Relaxed surfaces of Ga2SiHgAs4 (I-4)

Miller indices refer to the conventional cell with roughly a = 5.7 Å, c = 11.4 Å. A slab's termination, or an adsorbate's site, needn't be the most stable one. Unless it was free, the lattice is the bulk crystal's, which may come from another functional.

A (102) slab (24 As, 12 Ga, 6 Hg and 6 Si atoms), relaxed in r2SCAN with the first 16 atoms held:
48
Lattice="5.7171 0 0 0 16.1929 0 0 0 24.4545" pbc="T T F"
As 1.315 8.038 11.147
As 1.409 12.281 11.15
As 1.544 16.163 11.118
Ga 2.859 2.03 11.182
Ga 2.859 6.078 11.182
Hg 2.859 10.126 11.182
Si 2.859 14.174 11.182
As 1.45 4.022 11.312
As 4.403 6.048 13.142
Hg 0 0.011 13.206
As 4.268 2.166 13.174
Si 0 4.059 13.206
Ga 0 8.108 13.206
Ga 0 12.156 13.206
As 4.173 14.116 13.171
As 4.308 10.1 13.336
As 1.598 4.013 6.681
As 1.099 0.344 6.943
As 1.227 11.986 6.884
As 1.191 8.061 7.123
Hg 2.32 14.265 7.413
Ga 2.507 6.067 7.587
Si 2.418 2.09 7.665
Ga 2.49 10.101 7.707
Hg 0.188 4.051 8.976
Ga 0.094 12.189 9.045
As 4.463 10.097 9.113
Ga 5.689 16.15 9.14
As 4.224 2.013 9.151
As 4.314 6.149 9.167
Si 5.706 8.086 9.16
As 4.262 14.134 9.226
As 1.37 4.094 15.147
Ga 2.841 2.118 15.214
As 1.473 8.18 15.17
As 1.5 12.1 15.216
As 1.561 0.004 15.331
Si 2.852 10.133 15.261
Ga 2.902 14.109 15.288
Hg 3.122 6.115 15.487
Si 5.363 0.09 16.568
Ga 5.348 4.097 16.82
Ga 5.32 8.069 16.793
Hg 5.229 12.085 16.94
As 4.201 1.991 17.307
As 3.843 9.938 17.391
As 4.203 14.46 17.363
As 4.414 6.059 17.807

A (100) slab (32 As, 16 Ga, 8 Hg and 8 Si atoms), relaxed in r2SCAN:
64
Lattice="11.4659 0 0 0 11.4343 0 0 0 25.5338" pbc="T T F"
As 2.14 0.889 7.144
As 2.14 6.607 7.144
As 4.001 4.909 7.2
As 4.001 10.626 7.2
Hg 7.172 1.982 8.26
Hg 7.172 7.699 8.26
Ga 3.057 2.858 8.418
Ga 3.057 8.575 8.418
Si 5.541 0.092 8.796
Si 5.541 5.81 8.796
Ga 0.65 0.289 8.978
Ga 0.65 6.006 8.978
As 10.158 1.549 9.803
As 7.131 4.324 9.784
As 10.158 7.266 9.803
As 7.131 10.041 9.784
As 1.402 3.941 9.918
As 1.402 9.658 9.918
As 4.357 1.637 10.089
As 4.357 7.354 10.089
Ga 8.749 5.707 11.142
Ga 8.749 11.425 11.142
Hg 2.803 5.644 11.347
Hg 2.803 11.361 11.347
Si 11.461 2.756 11.388
Si 11.461 8.473 11.388
Ga 5.859 2.974 11.453
Ga 5.859 8.692 11.453
As 10.129 4.276 12.599
As 10.129 9.993 12.599
As 7.186 1.29 12.656
As 7.186 7.007 12.656
As 1.453 1.569 12.878
As 4.396 4.3 12.935
As 1.453 7.286 12.878
As 4.396 10.017 12.935
Si 5.728 0.103 14.145
Ga 0.126 5.601 14.081
Si 5.728 5.82 14.145
Ga 0.126 11.318 14.081
Hg 8.536 2.932 14.186
Hg 8.536 8.649 14.186
Ga 3.016 2.868 14.391
Ga 3.016 8.585 14.391
As 10.09 1.222 15.445
As 10.09 6.939 15.445
As 7.135 4.635 15.616
As 7.135 10.352 15.616
As 4.426 1.31 15.73
As 1.398 4.252 15.75
As 4.426 7.027 15.73
As 1.398 9.969 15.75
Ga 6.383 2.569 16.556
Ga 6.383 8.286 16.556
Si 11.274 2.766 16.738
Si 11.274 8.483 16.738
Ga 8.79 0 17.115
Ga 8.79 5.718 17.115
Hg 1.439 0.877 17.274
Hg 1.439 6.594 17.274
As 9.734 3.667 18.334
As 9.734 9.384 18.334
As 7.873 1.969 18.39
As 7.873 7.686 18.39

A (102) slab (48 As, 24 Ga, 12 Hg and 12 Si atoms), relaxed in r2SCAN with the first 48 atoms held:
96
Lattice="5.7171 0 0 0 32.3857 0 0 0 26.2846" pbc="T T F"
As 4.403 2.011 10.924
As 4.403 18.204 10.924
Si 0 0.022 10.988
Ga 0 4.071 10.988
Ga 0 8.119 10.988
As 4.173 10.079 10.953
Hg 0 12.167 10.988
As 4.268 14.321 10.956
Si 0 16.215 10.988
Ga 0 20.263 10.988
Ga 0 24.312 10.988
As 4.173 26.272 10.953
Hg 0 28.36 10.988
As 4.268 30.514 10.956
As 4.308 6.063 11.118
As 4.308 22.256 11.118
As 1.544 8.089 12.948
As 1.544 24.282 12.948
Hg 2.859 2.052 13.012
As 1.409 4.207 12.98
Si 2.859 6.1 13.012
Ga 2.859 10.148 13.012
Ga 2.859 14.197 13.012
As 1.315 16.157 12.977
Hg 2.859 18.245 13.012
As 1.409 20.399 12.98
Si 2.859 22.293 13.012
Ga 2.859 26.341 13.012
Ga 2.859 30.39 13.012
As 1.315 32.35 12.977
As 1.45 12.141 13.142
As 1.45 28.334 13.142
Ga 0 0.034 15.036
Ga 0 4.082 15.036
As 4.173 6.042 15.001
Hg 0 8.13 15.036
As 4.268 10.284 15.004
Si 0 12.178 15.036
As 4.403 14.167 14.972
Ga 0 16.226 15.036
Ga 0 20.275 15.036
As 4.173 22.235 15.001
Hg 0 24.323 15.036
As 4.268 26.477 15.004
Si 0 28.371 15.036
As 4.403 30.36 14.972
As 4.308 2.026 15.166
As 4.308 18.219 15.166
As 4.462 8.738 7.64
As 1.56 11.985 8.641
As 1.469 28.298 8.623
As 1.113 3.895 8.77
As 0.996 8.337 8.756
As 1.147 20.104 8.804
As 1.101 24.588 8.776
As 1.165 16.13 8.945
As 1.153 32.363 8.931
Si 2.896 10.003 8.989
Hg 2.487 6.037 9.173
Hg 2.345 22.319 9.321
Ga 2.451 14.07 9.374
Ga 2.435 30.358 9.417
Ga 2.42 2.028 9.517
Ga 2.411 18.183 9.525
Si 2.364 26.37 9.48
As 1.469 0.108 17.003
As 1.5 4.032 17.049
Ga 2.778 10.266 17.023
As 1.387 12.327 17.018
As 1.557 16.186 17.021
As 1.496 20.227 17.044
Ga 2.838 26.433 17.043
As 1.364 28.406 16.982
Si 2.851 2.062 17.091
Ga 2.905 6.042 17.114
Si 2.816 18.25 17.085
Ga 2.912 22.232 17.114
As 1.546 8.132 17.164
As 1.558 24.314 17.165
Hg 3.116 30.427 17.314
Hg 3.56 14.22 17.59
Ga 5.107 16.403 18.208
Ga 5.045 12.14 18.286
Si 5.354 8.195 18.408
Si 5.362 24.408 18.401
Ga 5.316 32.382 18.624
Ga 5.345 28.412 18.654
Hg 5.237 3.994 18.768
Hg 5.259 20.231 18.768
As 4.196 26.303 19.139
As 3.834 1.86 19.226
As 4.197 6.374 19.2
As 4.131 10.065 19.152
As 4.192 22.586 19.202
As 3.788 18.142 19.252
As 4.405 30.372 19.638

A (102) slab (48 As, 24 Ga, 12 Hg and 12 Si atoms), relaxed in r2SCAN with the first 48 atoms held:
96
Lattice="5.7171 0 0 0 32.3857 0 0 0 26.2846" pbc="T T F"
As 4.403 2.011 10.924
As 4.403 18.204 10.924
Si 0 0.022 10.988
Ga 0 4.071 10.988
Ga 0 8.119 10.988
As 4.173 10.079 10.953
Hg 0 12.167 10.988
As 4.268 14.321 10.956
Si 0 16.215 10.988
Ga 0 20.263 10.988
Ga 0 24.312 10.988
As 4.173 26.272 10.953
Hg 0 28.36 10.988
As 4.268 30.514 10.956
As 4.308 6.063 11.118
As 4.308 22.256 11.118
As 1.544 8.089 12.948
As 1.544 24.282 12.948
Hg 2.859 2.052 13.012
As 1.409 4.207 12.98
Si 2.859 6.1 13.012
Ga 2.859 10.148 13.012
Ga 2.859 14.197 13.012
As 1.315 16.157 12.977
Hg 2.859 18.245 13.012
As 1.409 20.399 12.98
Si 2.859 22.293 13.012
Ga 2.859 26.341 13.012
Ga 2.859 30.39 13.012
As 1.315 32.35 12.977
As 1.45 12.141 13.142
As 1.45 28.334 13.142
Ga 0 0.034 15.036
Ga 0 4.082 15.036
As 4.173 6.042 15.001
Hg 0 8.13 15.036
As 4.268 10.284 15.004
Si 0 12.178 15.036
As 4.403 14.167 14.972
Ga 0 16.226 15.036
Ga 0 20.275 15.036
As 4.173 22.235 15.001
Hg 0 24.323 15.036
As 4.268 26.477 15.004
Si 0 28.371 15.036
As 4.403 30.36 14.972
As 4.308 2.026 15.166
As 4.308 18.219 15.166
As 4.123 8.508 7.721
As 1.519 11.986 8.633
As 1.469 28.325 8.629
As 0.812 8.308 8.699
As 1.148 20.108 8.805
As 1.102 24.604 8.777
As 1.158 0.036 8.93
As 1.302 4.119 8.853
Hg 2.813 6.325 8.859
As 1.166 16.129 8.943
Si 2.711 9.954 9.067
Hg 2.344 22.329 9.32
Ga 2.45 14.064 9.377
Ga 2.44 30.401 9.404
Ga 2.429 2.104 9.504
Ga 2.412 18.185 9.523
Si 2.364 26.39 9.481
As 1.47 0.107 17.003
Ga 2.779 10.266 17.025
As 1.389 12.328 17.015
As 1.556 16.187 17.022
As 1.493 20.228 17.043
Ga 2.839 26.433 17.044
As 1.365 28.406 16.982
Si 2.85 2.062 17.089
As 1.498 4.031 17.051
Ga 2.904 6.041 17.115
Si 2.815 18.249 17.085
Ga 2.911 22.232 17.113
As 1.546 8.131 17.163
As 1.558 24.315 17.165
Hg 3.116 30.427 17.317
Hg 3.573 14.223 17.599
Ga 5.103 16.404 18.205
Ga 5.044 12.132 18.277
Si 5.355 8.192 18.411
Si 5.36 24.41 18.399
Ga 5.315 32.381 18.623
Ga 5.347 28.412 18.654
Hg 5.236 3.993 18.77
Hg 5.257 20.237 18.768
As 4.197 26.305 19.139
As 3.834 1.857 19.224
As 4.196 6.371 19.201
As 4.134 10.061 19.153
As 3.789 18.148 19.25
As 4.189 22.59 19.201
As 4.408 30.371 19.638

A (001) slab (12 As, 6 Ga, 3 Hg and 3 Si atoms), relaxed in r2SCAN with the first 14 atoms held:
24
Lattice="5.7171 0 0 0 5.7171 0 0 0 31.3388" pbc="T T F"
As 1.409 1.544 11.3
As 4.308 4.173 11.3
Hg 2.859 0 12.803
Ga 0 2.859 12.803
As 4.403 1.45 14.306
As 1.315 4.268 14.306
Si 0 0 15.669
Ga 2.859 2.859 15.669
As 1.45 1.315 17.033
As 4.268 4.403 17.033
Ga 2.859 0 18.536
Hg 0 2.859 18.536
As 4.173 1.409 20.039
As 1.544 4.308 20.039
Hg 0 2.859 7.949
As 3.905 1.187 8.495
As 1.813 4.531 8.495
Ga 0 0 9.873
Si 2.859 2.859 9.917
Ga 0 0 21.398
Si 2.859 2.859 21.392
As 1.687 1.32 22.893
As 4.03 4.397 22.893
Ga 0 2.859 23.056

A (121) slab (20 As, 10 Ga, 5 Hg and 5 Si atoms), relaxed in r2SCAN with the first 14 atoms held:
40
Lattice="7.0149 0 0 -0.0258 10.7042 0 0 0 26.199" pbc="T T F"
Hg 1.152 8.408 11.019
As 2.241 2.242 11.248
Si 0 1.527 11.643
As 1.16 6.03 12.061
Ga 5.837 5.349 12.266
As 6.977 10.06 12.631
Ga 4.659 9.172 12.89
As 5.956 3.065 13.126
Hg 3.507 2.29 13.514
As 4.57 6.828 13.743
Si 2.33 6.113 14.138
As 3.49 10.616 14.556
Ga 1.152 9.935 14.762
As 2.318 3.942 15.126
As 3.268 8.372 7.234
As 2.53 0.046 7.521
As 1.621 4.549 7.924
Ga 1.451 6.92 7.913
Ga 0.339 10.564 8.578
Hg 6.269 4.214 8.746
As 6.679 8.283 8.719
Si 4.444 7.776 9.26
As 5.887 1.566 9.529
Ga 3.511 0.729 9.701
As 4.531 5.514 10.115
Ga 2.228 4.566 10.334
As 3.573 9.281 10.792
Ga 7.004 3.029 15.348
As 1.168 7.624 15.555
Hg 5.603 7.134 16.188
As 6.843 0.675 16.251
Si 4.552 0.005 16.695
As 5.896 4.622 16.929
Ga 3.623 3.723 17.303
Ga 2.705 7.412 17.446
As 4.64 8.734 18.012
Hg 1.336 1.514 18.196
As 3.88 1.526 18.37
Si 0.594 4.016 18.418
As 2.411 5.378 18.822

A (110) slab (12 As, 6 Ga, 3 Hg and 3 Si atoms), relaxed in r2SCAN with the first 8 atoms held:
24
Lattice="7.0149 0 0 -2.3555 6.6076 0 0 0 24.4087" pbc="T T F"
As 2.342 5.687 11.113
Ga 0 0 11.208
Si 2.33 3.304 11.208
As 0.089 2.492 11.303
Hg 3.507 0 13.229
As 3.499 2.596 13.163
Ga -1.178 3.304 13.229
As -1.296 5.744 13.296
As 0.026 2.372 6.632
As 2.322 5.923 7.01
Ga 1.99 3.496 7.644
Si 6.745 0.301 7.659
Hg -1.012 3.164 9.011
As -1.194 5.832 9.132
Ga 1.152 6.598 9.137
As 3.449 2.45 9.289
As 0.024 2.389 15.154
Si 0.025 0.002 15.277
Ga 2.362 3.247 15.319
As 2.449 5.754 15.352
Ga 3.23 0.306 16.745
Hg 5.44 3.499 16.887
As -1.316 6.06 17.302
As 3.151 2.543 17.519

A (103) slab (32 As, 16 Ga, 8 Hg and 8 Si atoms), relaxed in r2SCAN with the first 22 atoms held:
64
Lattice="10.7042 0 0 3.0535 11.019 0 0 0 26.8494" pbc="T T F"
As 3.815 3.511 11.392
As 5.342 9.021 11.392
Hg 5.369 1.478 11.836
Hg 6.896 6.988 11.836
As 7.798 2.309 12.227
As 9.325 7.819 12.227
Si 9.194 0.418 12.63
Si 10.721 5.928 12.63
As 0.733 1.161 12.958
As 2.26 6.671 12.958
Ga 3.842 4.868 13.425
Ga 5.369 10.377 13.425
As 4.55 0.201 13.944
As 6.077 5.711 13.944
Ga 7.668 3.808 14.219
Ga 9.194 9.317 14.219
As 9.939 4.78 14.57
As 11.466 10.29 14.57
Hg 0.789 2.748 15.013
Hg 2.316 8.257 15.013
As 3.218 3.579 15.405
As 4.745 9.088 15.405
As 4.562 3.531 7.524
Ga 2.165 3.297 7.91
As 9.849 7.656 7.933
As 5.512 8.345 7.857
As 8.221 2.422 7.975
Hg 11.266 5.406 8.07
Ga 5.941 1.719 8.459
Ga 7.555 7.095 8.498
As 3.602 6.936 8.823
Hg 9.672 0.596 8.926
As 1.571 1.124 8.997
Si 5.988 10.153 9.437
Si 4.629 4.83 9.493
As 8.292 10.768 9.72
As 6.893 5.269 9.913
Ga 9.969 8.886 10.083
Ga 8.538 3.476 10.188
As 10.732 4.529 10.713
As 12.164 9.888 10.757
Ga 3.114 8.044 10.999
Ga 1.507 2.585 11.056
Si 4.691 1.701 15.769
Si 6.057 7.205 15.838
As 6.877 2.543 16.213
As 8.311 7.924 16.171
Ga 8.425 0.641 16.618
Ga 9.669 5.952 16.694
As 12.022 6.731 16.979
As 10.783 1.274 17.156
Ga 3.171 5.166 17.341
Ga 4.846 10.472 17.428
As 4.013 0.581 17.79
Hg 8.956 9.717 17.922
As 5.191 6.503 17.982
Si 12.653 8.586 18.107
Si 11.012 3.185 18.392
Hg 6.767 3.636 18.784
As 9.27 4.678 18.812
As 11.279 10.348 18.76
Ga 4.311 2.719 19.015
As 4.135 8.572 18.968
As 2.263 4.018 19.408
